Relaxed structures: amorphous Hf61Ti21La18 oxide

A learned potential made each cell by melting and quenching, and DFT then relaxed it at 0 K.

A cell of the glass, with its volume free (Hf21La6O65Ti7), relaxed in r2SCAN+rVV10:
99
Lattice="10.783 0 0 0 10.783 0 0 0 10.783" pbc="T T T"
Hf 9.756 2.843 0.026
O 1.978 7.69 0.379
Hf 4.559 1.084 0.512
La 5.836 4.627 0.53
O 0.91 3.065 0.854
O 7.867 7.156 0.852
O 10.121 7.923 0.858
O 4.181 9.634 0.991
Ti 0.875 4.883 1.146
O 2.767 5.141 1.062
O 1.105 9.872 1.16
O 9.779 4.451 1.526
O 8.758 2.062 1.694
O 8.945 10.139 1.683
O 5.991 1.738 1.938
O 5.329 6.852 1.928
La 1.236 1.165 2.234
O 3.471 1.262 2.218
Hf 0.984 8.123 2.274
Ti 8.413 8.298 2.27
O 6.705 9.373 2.303
Ti 4.407 8.407 2.369
O 7.347 4.612 2.493
Hf 7.616 0.588 2.746
O 0.909 5.967 2.698
Ti 8.735 3.558 2.82
O 4.858 4.296 2.761
O 2.865 7.534 2.801
Hf 2.981 5.413 3.187
O 10.011 8.216 3.426
Hf 4.62 2.283 3.528
O 7.57 7.259 3.628
O 2.716 3.439 3.707
Hf 6.169 5.74 3.706
O 1.42 9.651 3.752
O 4.412 9.283 3.903
O 8.067 2.227 4.118
O 9.989 3.966 4.2
O 6.052 0.713 4.279
O 10.604 1.041 4.288
O 8.48 10.209 4.305
O 4.359 6.221 4.542
O 3.14 1.342 4.888
Hf 10.431 9.775 4.949
La 6.499 9.206 5.049
La 9.618 6.274 5.053
Ti 10.018 2.456 5.246
O 2.037 5.385 5.182
Hf 2.999 10.153 5.166
O 5.185 2.956 5.4
O 7.095 5.293 5.371
Hf 2.667 3.224 5.792
O 0.195 7.881 5.813
Hf 6.772 1.744 5.877
O 0.754 2.767 6.23
Ti 3.239 6.317 6.196
O 2.89 8.211 6.177
O 7.933 7.73 6.322
O 4.671 10.14 6.341
O 1.344 10.369 6.327
O 8.644 2.477 6.547
O 3.704 4.659 6.939
O 5.102 6.945 6.944
O 7.48 0.059 6.972
O 9.911 9.834 6.964
O 9.002 5.362 7.249
Hf 6.946 6.111 7.227
Hf 1.012 8.614 7.521
O 3.102 2.343 7.663
Hf 4.409 8.708 7.713
O 5.929 1.839 7.8
Hf 8.439 8.884 7.898
O 6.594 4.323 8.127
O 2.108 6.801 8.051
Hf 8.654 3.678 8.2
Hf 4.686 3.444 8.326
O 6.286 9.114 8.273
O 2.801 9.697 8.363
La 1.224 1.239 8.454
O 10.034 7.801 8.742
Ti 7.022 0.664 8.784
O 10.445 3.044 8.892
O 7.614 7.037 9.021
O 0.707 9.754 9.315
O 8.064 1.994 9.482
O 4.325 5.15 9.544
O 8.353 9.986 9.635
O 4.067 7.932 9.711
Hf 2.704 6.288 9.91
O 8.558 4.582 10.101
O 5.909 0.128 10.167
Hf 9.307 6.527 10.191
O 4.865 2.776 10.274
O 0.53 5.639 10.302
O 2.769 0.745 10.398
Hf 2.567 9.483 10.378
La 6.26 8.571 10.581
O 10.535 1 10.703
Hf 10.059 9.87 10.752

A cell of the glass, with its volume free (Hf21La6O65Ti7), relaxed in r2SCAN+rVV10:
99
Lattice="10.8686 0 0 0 10.8686 0 0 0 10.8686" pbc="T T T"
Hf 3.785 2.004 0.028
O 9.953 1.227 0.133
O 5.089 3.753 0.096
O 1.316 8.89 0.131
O 2.503 0.437 0.174
Ti 1.803 4.835 0.328
O 7.616 1.956 0.817
O 2.462 3.224 0.801
Ti 7.571 6.291 0.816
Hf 9.443 3.044 0.88
O 6.121 10.298 0.875
O 3.859 8.638 1.026
O 7.896 4.51 1.196
O 6.343 7.675 1.421
O 8.708 9.747 1.372
O 0.09 4.361 1.473
O 4.968 1.713 1.681
Hf 6.268 3.275 1.665
La 10.594 7.705 1.666
Hf 2.427 9.874 1.717
O 0.441 10.523 1.767
O 2.322 5.753 1.877
O 8.449 6.923 2.285
Ti 9.724 0.036 2.629
O 5.619 5.061 2.598
O 9.717 1.973 2.736
La 4.203 6.987 2.742
Ti 5.351 10.864 2.743
Hf 7.515 8.739 2.89
O 3.46 0.093 2.974
O 2.04 8.498 3.145
O 7.515 0.088 3.262
Hf 1.069 4.826 3.262
O 5.53 9.139 3.373
O 9.606 9.1 3.449
O 6.865 3.087 3.644
O 0.162 6.641 3.722
O 1.524 2.931 3.852
O 10.235 4.25 4.246
O 5.314 0.97 4.335
Ti 6.012 4.627 4.424
O 10.226 0.258 4.482
O 2.402 5.996 4.518
Hf 10.507 2.305 4.659
Hf 7.191 1.409 4.837
O 7.839 7.999 4.805
La 3.179 1.673 4.86
O 5.127 6.354 4.883
Hf 1.5 7.881 4.968
O 4.584 3.805 5.191
Hf 9.316 9.435 5.467
La 9.49 5.871 5.558
O 8.774 2.422 5.722
O 7.278 5.018 5.704
O 1.953 9.875 5.839
O 10.627 7.953 5.909
O 7.779 10.679 5.865
Hf 3.602 5.5 6.072
O 0.926 1.79 6.247
O 2.858 7.559 6.553
O 2.482 4.037 6.719
La 6.521 7.184 6.674
O 6.232 1.515 6.825
Ti 0.952 0.064 7.147
O 3.51 0.714 7.13
O 5.41 9.365 7.071
O 10.217 10.372 7.105
O 8.17 8.831 7.297
O 10.507 4.307 7.435
Hf 3.446 9.425 7.369
O 4.753 5.961 7.637
Hf 6.955 10.539 7.673
La 8.009 3.138 7.861
Ti 4.724 1.967 8.04
Hf 1.302 3.105 7.96
O 8.641 6.249 7.99
O 5.777 3.59 8.355
O 1.691 9.691 8.536
O 0.121 7.39 8.554
O 0.832 1.249 8.745
O 7.962 0.95 8.885
Hf 9.136 8.185 8.887
O 3.299 2.868 8.989
Hf 10.22 5.412 9.204
O 3.89 8.492 9.201
O 5.112 0.957 9.42
Hf 4.838 5.078 9.442
O 7.098 9.331 9.541
O 0.925 4.128 9.621
Hf 1.893 7.679 9.571
O 9.128 3.872 9.881
O 9.767 9.77 9.901
O 3.034 5.878 10.001
O 6.05 6.502 10.185
Hf 0.565 10.852 10.311
O 8.904 6.88 10.529
Hf 5.46 8.61 10.649
O 0.639 6.373 10.69
Hf 7.959 0.121 10.756

A cell of the glass, with its volume free (Hf21La6O67Ti8), relaxed in r2SCAN+rVV10:
102
Lattice="10.8622 0 0 0 10.8622 0 0 0 10.8622" pbc="T T T"
O 10.321 8.548 0.065
O 1.204 10.513 0.162
Hf 9.017 3.513 0.318
O 7.498 7.56 0.755
O 5.238 5.43 0.918
Ti 1.133 8.695 0.851
Hf 8.499 9.303 0.907
O 2.963 8.43 0.997
O 10.395 2.209 1.127
O 10.533 4.643 1.054
O 7.815 5.028 1.136
O 6.786 10.436 1.106
O 7.468 2.592 1.359
O 0.908 6.905 1.481
O 2.436 4.64 1.676
Hf 3.56 6.42 1.716
Hf 0.486 0.618 1.829
O 4.743 2.841 1.761
O 2.066 1.913 1.87
Ti 1.013 3.528 1.92
O 9.34 10.809 2.084
Ti 8.503 6.449 2.198
Hf 6.198 4.211 2.298
O 4.883 7.981 2.336
O 3.912 10.802 2.251
O 9.428 8.022 2.379
Hf 7.317 0.94 2.452
O 1.023 9.371 2.53
Ti 4.043 1.614 2.947
Hf 3.183 9.093 3.142
O 7 6.48 3.214
O 9.702 5.79 3.447
O 2.455 7.154 3.464
Hf 0.277 7.262 3.537
O 0.795 3.7 3.624
O 4.769 5.162 3.55
O 7.554 9.872 3.6
O 5.815 1.434 3.707
O 0.243 0.818 3.832
Hf 6.25 8.389 3.792
O 8.527 1.631 3.982
O 7.227 3.973 4.112
Hf 9.343 10.643 4.428
O 3.115 2.089 4.464
O 4.538 8.93 4.644
O 10.255 8.734 4.733
O 2.353 10.106 4.719
La 9.887 3.97 5.079
La 2.901 4.566 5.051
Hf 6.396 5.539 5.123
O 0.744 5.974 5.18
Hf 1.562 1.031 5.378
Ti 7.231 1.838 5.512
O 6.706 7.51 5.502
O 7.792 0.186 5.956
O 10.573 0.048 6.147
O 1.027 2.836 6.131
O 4.951 4.813 6.228
Hf 3.369 9.307 6.395
O 8.56 2.566 6.526
O 1.468 8.197 6.543
Ti 10.589 8.994 6.601
O 5.822 2.298 6.671
O 7.583 5.026 6.743
O 4.931 10.483 6.68
Ti 0.922 6.367 7.023
O 2.497 0.3 7.106
O 4.378 7.709 7.082
O 2.553 5.614 7.292
O 10.033 7.11 7.304
O 8.87 9.229 7.314
O 10.77 4.661 7.466
La 6.491 8.899 7.619
Hf 5.935 4.087 7.883
Hf 4.61 1.141 8.005
O 3.034 2.885 7.96
La 9.16 0.764 8.103
Ti 1.263 3.163 8.065
Hf 8.948 5.167 8.322
O 0.134 9.618 8.456
O 0.575 1.537 8.591
Hf 3.44 7.02 8.74
O 7.766 7.073 8.803
O 3.006 9.131 8.802
O 4.878 5.41 8.981
O 1.253 6.987 9.004
Hf 1.764 10.744 9.034
O 5.897 10.809 8.989
Hf 9.575 8.136 9.097
O 5.424 2.671 9.18
O 9.308 3.22 9.269
O 7.282 4.623 9.426
O 3.419 0.87 9.754
O 1.407 3.955 9.83
O 5.222 7.835 9.76
O 8.448 9.745 9.808
O 9.836 6.088 9.876
Hf 6.465 6.325 10.283
La 3.699 3.521 10.448
Hf 0.892 5.742 10.597
O 2.979 6.133 10.628
La 4.751 9.948 10.809

A cell of the glass, with its volume free (Hf21La6O65Ti7), relaxed in r2SCAN+rVV10:
99
Lattice="10.9526 0 0 0 10.9526 0 0 0 10.9526" pbc="T T T"
O 0.355 4.04 -0.001
Ti 9.855 5.311 0.011
O 0.394 0.553 0.249
O 5.781 5.431 0.79
La 1.37 8.326 0.922
O 5.786 8.274 1.019
O 8.757 9.414 1.015
O 6.133 0.008 1.132
La 7.212 2.304 1.061
Hf 4.071 4.034 1.349
Hf 9.906 0.019 1.571
O 9.354 5.707 1.626
Ti 7.109 9.521 1.606
O 9.736 2.251 1.651
O 2.807 2.54 1.818
Ti 5.424 6.712 2.14
O 3.841 5.794 2.335
O 1.187 6.669 2.54
O 10.885 9.522 2.523
O 5.474 3.201 2.567
O 2.467 9.621 2.654
O 8.526 0.58 3.05
O 0.594 3.726 3.159
Hf 10.655 5.62 3.19
Ti 1.775 2.416 3.253
La 4.471 10.456 3.255
O 0.538 1.03 3.388
O 6.794 9.46 3.414
O 6.678 6.453 3.49
O 4.608 7.988 3.485
Hf 9.742 2.285 3.74
O 9.022 4.145 3.726
Hf 1.106 10.048 4.118
O 5.961 1.092 4.418
La 2.713 6.725 4.4
O 9.426 6.827 4.36
O 3.022 2.248 4.637
Hf 5.112 2.891 4.553
O 4.115 4.87 4.845
Hf 7.945 5.393 4.833
Hf 6.038 7.972 4.942
O 0.715 5.565 5.044
O 0.745 8.298 4.992
Hf 7.562 10.853 4.962
O 2.945 10.384 5.114
O 8.634 1.617 5.303
O 6.585 4.019 5.271
O 10.111 10.289 5.295
Ti 9.869 8.355 5.472
O 7.928 8.721 5.518
O 10.847 2.643 5.556
O 5.497 9.796 5.602
O 6.767 6.472 6.218
O 4.382 7.22 6.265
Hf 0.079 4.393 6.421
O 9.005 4.873 6.517
Hf 5.15 5.095 6.522
O 4.644 3.022 6.572
Hf 10.069 0.956 6.726
Ti 3.921 9.996 6.711
O 1.181 0.834 6.849
Hf 2.774 2.196 6.793
O 7.983 10.847 6.994
O 1.887 3.946 7.146
O 9.853 7.822 7.201
O 2.547 9.012 7.445
O 3.834 0.621 7.636
La 7.482 7.9 8.103
O 9.121 2.35 8.173
O 4.017 5.391 8.166
O 4.988 9.164 8.175
O 6.57 4.603 8.323
Hf 3.577 7.465 8.334
Hf 8.551 4.264 8.421
O 10.73 4.822 8.446
O 10.087 0.05 8.546
O 1.782 6.437 8.481
Hf 8.054 0.337 8.947
O 3.327 2.789 8.857
Hf 10.921 7.152 8.853
O 6.415 1.486 9.064
La 1.491 10.804 9.066
O 0.913 2.335 9.169
Hf 1.78 4.222 9.258
Ti 4.667 1.666 9.419
O 8.892 6.274 9.377
O 5.508 7.091 9.422
O 7.148 9.606 9.65
O 0.455 8.844 9.674
Hf 5.237 5.11 9.77
O 3.325 8.413 10.212
Hf 5.115 9.36 10.206
O 4.07 0.176 10.266
O 8.713 3.749 10.432
Hf 10.387 2.248 10.493
O 3.263 4.863 10.6
O 8.699 0.929 10.796
O 5.195 3.061 10.757
O 0.215 6.557 10.762

A cell of the glass, with its volume free (Hf21La6O65Ti7), relaxed in r2SCAN+rVV10:
99
Lattice="11.0162 0 0 0 11.0162 0 0 0 11.0162" pbc="T T T"
O 2.983 3.1 0.041
O 0.64 2.323 0.195
O 1.992 5.392 0.24
Hf 7.966 10.567 0.373
Hf 6.283 7.17 0.54
Hf 9.633 2.393 0.631
O 4.307 6.516 0.779
O 5.176 3.657 0.999
Hf 2.404 7.477 0.958
O 7.81 1.541 1.055
La 9.549 6.152 1.146
O 3.198 9.273 1.138
O 9.209 9.437 1.286
Ti 1.557 3.565 1.437
O 4.641 0.823 1.524
O 0.475 7.525 1.496
Hf 4.989 9.847 1.702
O 10.777 4.141 1.775
O 7.278 6.043 1.799
O 6.892 10.584 2.213
O 5.784 8.057 2.381
O 9.716 1.87 2.609
O 2.964 4.661 2.717
O 1.375 2.52 2.833
Ti 4.662 3.841 2.788
Hf 7.873 1.019 3.13
O 2.735 7.446 3.085
La 10.488 9.005 3.138
O 9.006 7.14 3.431
O 6.39 2.492 3.487
Ti 10.509 3.304 3.547
O 5.583 5.063 3.745
Hf 6.985 6.982 3.706
O 4.292 10.102 3.711
O 3.904 2.462 3.813
O 8.922 4.061 4.009
O 9.063 10.659 4.072
Ti 2.995 8.843 4.251
Hf 4.953 0.864 4.405
O 0.673 4.606 4.384
Hf 2.235 5.926 4.42
O 1.445 9.641 4.716
O 6.781 0.381 4.86
Hf 6.95 3.883 4.913
O 0.706 7.18 4.897
O 7.007 8.526 4.962
O 10.838 2.101 5.062
La 2.075 2.57 5.215
O 7.399 5.768 5.358
La 9.757 5.999 5.481
O 3.311 7.627 5.545
Hf 8.098 9.975 5.697
O 3.039 4.696 5.812
O 8.058 2.45 5.935
O 3.801 0.684 6.011
O 9.7 8.614 5.987
O 5.576 3.165 6.292
Ti 9.711 2.24 6.529
Hf 0.655 8.573 6.501
O 10.119 4.052 6.849
O 9.543 0.292 6.863
O 5.274 5.854 7.233
Hf 4.15 4.086 7.41
O 2.189 9.566 7.351
O 6.925 10.676 7.361
O 1.222 6.907 7.495
O 2.769 2.527 7.619
O 8.731 6.329 7.795
Hf 3.082 0.206 7.862
La 3.717 7.715 7.92
La 6.882 2.066 8.069
Ti 6.74 6.03 8.23
O 7.472 4.33 8.35
O 6.827 8.042 8.344
O 10.657 9.104 8.432
O 4.556 9.89 8.415
O 1.008 0.768 8.546
O 9.356 2.245 8.48
Hf 10.132 0.031 8.761
Hf 9.517 4.477 8.772
O 3.195 5.266 8.821
Ti 6.368 9.843 8.837
O 0.623 4.068 9.045
Hf 9.043 7.915 8.994
O 4.991 3.291 9.241
Hf 1.281 6.029 9.329
O 8.361 9.878 9.402
Hf 1.732 2.422 9.516
O 3.359 0.99 9.724
O 10.346 6.346 9.7
O 6.242 0.634 9.893
O 5.777 5.986 9.854
O 2.359 7.646 9.923
O 9.68 0.635 10.634
O 8.123 7.295 10.619
O 9.067 4.041 10.703
Hf 4.102 4.887 10.66
Hf 4.805 1.809 10.875
O 6.163 9.239 10.994
